Relaxed structures from a DFT study of Pt at the coincidence interface of Mo(001) with TiN(001)

They can include metastable forms and reference structures, such as a clean host or a free molecule. Learned potentials proposed many of the starting structures, and made any amorphous part.

A slab (Mo74N36PtTi36), relaxed in r2SCAN with the first 26 atoms held:
147
Lattice="6.3013 6.3013 0 -6.3013 6.3013 0 0 0 35.49" pbc="T T F"
Ti 0.128 2.231 12.841
N -2.032 6.373 12.768
Ti 2.118 4.221 12.874
Ti 0.077 6.375 12.884
Ti -2.03 8.482 12.884
Ti 2.101 8.51 12.869
Ti 0.106 10.506 12.869
Ti -2.035 4.213 12.968
N -4.114 4.291 12.956
N 0.045 4.298 12.969
N 4.235 4.281 12.975
N 2.178 6.338 12.975
Ti -4.191 6.37 12.968
Ti 4.269 6.372 12.971
N 0.043 8.448 12.971
N -4.107 8.45 12.969
N 0.029 0.049 13.082
N -2.054 2.132 13.082
Mo -3.588 4.816 15.112
Mo -0.289 4.812 15.117
Mo 2.977 5.08 15.126
Mo -3.592 8.115 15.117
Mo -0.277 8.128 15.126
Mo -0.518 1.585 15.201
Mo 3.044 7.966 15.172
Mo -0.438 11.449 15.172
Pt 1.088 9.504 4.404
Ti -4.165 4.241 6.447
Ti 0.083 8.49 6.423
N 0.058 2.162 6.541
N -2.054 4.256 6.492
N 2.156 4.261 6.521
N -4.15 6.353 6.492
N 0.063 6.374 6.498
N 4.258 6.362 6.53
N -2.033 8.47 6.497
Ti -2.043 6.363 6.63
Ti 0.051 0.064 6.691
Ti -2.042 2.157 6.69
Ti 2.157 2.162 6.677
Ti 0.057 4.262 6.677
Ti 4.252 4.268 6.686
Ti 2.164 6.357 6.686
N 2.22 8.403 6.67
N -0.003 10.626 6.672
N -4.143 4.264 8.639
N -2.045 6.362 8.63
N 0.058 8.464 8.632
N 0.057 0.063 8.695
N -2.042 2.162 8.694
Ti 0.069 2.174 8.72
Ti 2.139 4.244 8.691
Ti -2.062 4.261 8.66
N 0.046 4.27 8.669
N 4.255 4.262 8.683
Ti -4.146 6.344 8.66
Ti 0.058 6.387 8.671
N 2.157 6.36 8.683
Ti 4.26 6.364 8.706
N -4.136 8.452 8.669
Ti -2.019 8.464 8.671
Ti 2.131 8.487 8.716
Ti 0.082 10.537 8.717
Ti 0.04 0.059 10.828
Ti -2.046 2.144 10.83
N 0.058 2.163 10.813
N -2.047 4.25 10.829
Ti -4.119 4.287 10.824
Ti 0.033 4.285 10.767
N 2.155 4.259 10.812
Ti 4.255 4.294 10.809
N -4.155 6.359 10.829
Ti -2.055 6.35 10.79
N 0.064 6.367 10.807
Ti 2.189 6.359 10.808
Ti -4.12 8.439 10.767
N -2.039 8.471 10.807
Ti 0.046 8.451 10.808
N 2.158 8.465 10.816
N 0.059 10.564 10.816
N 4.263 6.367 10.858
Mo 1.243 3.348 16.616
Mo -1.912 6.492 16.565
Mo 1.224 6.499 16.615
Mo -1.906 9.629 16.611
Mo 1.233 9.638 16.626
Mo -1.908 3.366 16.652
Mo -5.039 6.497 16.652
Mo 4.383 6.487 16.805
Mo -3.48 4.926 18.235
Mo -0.338 4.931 18.23
Mo 2.802 4.907 18.233
Mo -3.475 8.068 18.232
Mo -0.343 8.061 18.227
Mo 2.796 8.079 18.247
Mo -0.325 1.78 18.258
Mo -0.327 11.202 18.25
Mo 1.24 3.344 19.794
Mo -1.911 3.353 19.805
Mo -5.054 6.493 19.801
Mo -1.912 6.495 19.77
Mo 1.232 6.492 19.797
Mo -1.914 9.637 19.789
Mo 1.238 9.644 19.807
Mo 4.391 6.493 19.854
Mo -0.336 1.77 21.393
Mo -3.486 4.919 21.382
Mo -0.337 4.92 21.381
Mo 2.812 4.917 21.385
Mo -3.486 8.069 21.384
Mo -0.341 8.068 21.375
Mo 2.814 8.07 21.384
Mo -0.335 11.218 21.391
Mo 1.239 3.346 22.944
Mo -5.064 6.492 22.945
Mo -1.913 3.342 22.961
Mo -1.911 6.493 22.951
Mo 1.24 6.497 22.978
Mo 4.389 6.493 22.976
Mo -1.912 9.645 22.955
Mo 1.238 9.642 22.979
Mo -0.357 1.769 24.529
Mo -3.484 4.904 24.529
Mo -0.341 4.936 24.527
Mo 2.814 4.932 24.526
Mo -3.464 8.067 24.529
Mo -0.328 8.068 24.511
Mo 2.803 8.07 24.512
Mo -0.339 11.204 24.528
Mo -1.934 3.334 26.143
Mo 1.239 3.354 26.066
Mo -5.063 6.482 26.066
Mo -1.892 6.503 26.14
Mo 4.366 6.503 26.144
Mo -1.89 9.634 26.138
Mo 1.237 6.512 26.177
Mo 1.239 9.627 26.179
Mo -0.466 8.068 27.526
Mo 2.931 8.069 27.525
Mo -0.246 1.772 27.649
Mo -0.27 4.829 27.594
Mo 2.743 4.816 27.595
Mo -3.554 5.013 27.595
Mo -3.573 8.068 27.648
Mo -0.269 11.317 27.596
Mo 1.236 3.36 28.993
Mo -5.062 6.479 28.991

A slab (Mo74N36PtTi36), relaxed in r2SCAN with the first 26 atoms held:
147
Lattice="6.3013 6.3013 0 -6.3013 6.3013 0 0 0 35.49" pbc="T T F"
Ti 0.128 2.231 12.841
N -2.032 6.373 12.768
Ti 2.118 4.221 12.874
Ti 0.077 6.375 12.884
Ti -2.03 8.482 12.884
Ti 2.101 8.51 12.869
Ti 0.106 10.506 12.869
Ti -2.035 4.213 12.968
N -4.114 4.291 12.956
N 0.045 4.298 12.969
N 4.235 4.281 12.975
N 2.178 6.338 12.975
Ti -4.191 6.37 12.968
Ti 4.269 6.372 12.971
N 0.043 8.448 12.971
N -4.107 8.45 12.969
N 0.029 0.049 13.082
N -2.054 2.132 13.082
Mo -3.588 4.816 15.112
Mo -0.289 4.812 15.117
Mo 2.977 5.08 15.126
Mo -3.592 8.115 15.117
Mo -0.277 8.128 15.126
Mo -0.518 1.585 15.201
Mo 3.044 7.966 15.172
Mo -0.438 11.449 15.172
Pt 1.12 7.441 4.394
Ti 2.14 6.389 6.432
Ti 0.088 8.432 6.423
N 0.06 2.15 6.54
N -2.041 4.259 6.516
N 2.157 4.274 6.507
N -4.148 6.366 6.501
N 4.249 6.365 6.503
N -2.03 8.458 6.494
N 0.061 10.557 6.518
N 0.004 6.305 6.648
Ti 0.062 0.061 6.685
Ti -2.039 2.165 6.689
Ti -4.135 4.272 6.684
Ti 0.052 4.257 6.681
Ti 4.26 4.26 6.654
Ti -2.048 6.355 6.66
Ti -4.143 8.452 6.675
N 2.221 8.511 6.675
N 2.159 6.362 8.638
N 0.059 8.46 8.63
N 0.051 0.054 8.683
N -2.039 2.161 8.694
Ti 0.074 2.16 8.722
N 2.167 2.167 8.669
N -4.141 4.263 8.684
Ti -2.043 4.259 8.682
N 0.056 4.263 8.677
Ti 2.152 4.277 8.679
N 4.261 4.261 8.657
Ti -4.157 6.372 8.669
N -2.044 6.36 8.652
Ti 0.086 6.384 8.689
Ti 4.241 6.363 8.684
Ti 2.132 8.443 8.717
Ti -2.02 8.463 8.669
Ti 0.064 10.529 8.697
Ti 0.035 0.053 10.811
Ti -2.046 2.142 10.828
N 0.058 2.16 10.812
N -2.043 4.249 10.838
Ti -4.121 4.288 10.792
Ti 0.04 4.278 10.781
N 2.157 4.264 10.804
Ti 4.254 4.293 10.792
N -4.156 6.362 10.834
Ti -2.059 6.351 10.799
N 0.066 6.364 10.814
Ti 2.196 6.359 10.84
N 4.261 6.366 10.849
Ti -4.118 8.444 10.767
N -2.037 8.472 10.807
Ti 0.046 8.451 10.805
N 2.159 8.461 10.818
N 0.058 10.562 10.809
Mo 1.243 3.349 16.614
Mo -1.911 6.492 16.565
Mo 1.225 6.499 16.613
Mo -1.906 9.628 16.61
Mo 1.232 9.638 16.626
Mo -1.909 3.367 16.652
Mo -5.039 6.497 16.652
Mo 4.384 6.488 16.806
Mo -3.479 4.926 18.234
Mo -0.337 4.932 18.23
Mo 2.802 4.907 18.234
Mo -3.474 8.068 18.232
Mo -0.343 8.061 18.227
Mo 2.796 8.079 18.247
Mo -0.325 1.779 18.257
Mo -0.326 11.202 18.25
Mo 1.24 3.345 19.793
Mo -1.911 3.353 19.804
Mo -5.054 6.493 19.801
Mo -1.912 6.496 19.77
Mo 1.232 6.492 19.797
Mo -1.915 9.638 19.788
Mo 1.238 9.644 19.807
Mo 4.39 6.493 19.854
Mo -0.336 1.77 21.392
Mo -3.486 4.919 21.382
Mo -0.336 4.921 21.38
Mo 2.812 4.917 21.385
Mo -3.486 8.069 21.384
Mo -0.34 8.068 21.375
Mo 2.815 8.07 21.384
Mo -0.335 11.218 21.39
Mo 1.239 3.346 22.943
Mo -5.064 6.493 22.945
Mo -1.913 3.343 22.96
Mo -1.911 6.493 22.95
Mo 1.24 6.497 22.977
Mo 4.389 6.493 22.976
Mo -1.912 9.645 22.954
Mo 1.238 9.642 22.979
Mo -0.357 1.77 24.528
Mo -3.484 4.904 24.528
Mo -0.341 4.936 24.527
Mo 2.815 4.932 24.525
Mo -3.464 8.068 24.528
Mo -0.328 8.068 24.511
Mo 2.802 8.07 24.512
Mo -0.339 11.204 24.527
Mo -1.933 3.335 26.143
Mo 1.24 3.355 26.065
Mo -5.063 6.483 26.066
Mo -1.892 6.503 26.14
Mo 4.367 6.504 26.144
Mo -1.89 9.634 26.137
Mo 1.238 6.512 26.177
Mo 1.239 9.627 26.179
Mo -0.465 8.069 27.526
Mo 2.93 8.069 27.524
Mo -0.247 1.772 27.648
Mo -0.27 4.829 27.593
Mo 2.743 4.817 27.595
Mo -3.554 5.013 27.595
Mo -3.572 8.068 27.648
Mo -0.268 11.317 27.595
Mo 1.236 3.36 28.992
Mo -5.062 6.48 28.99
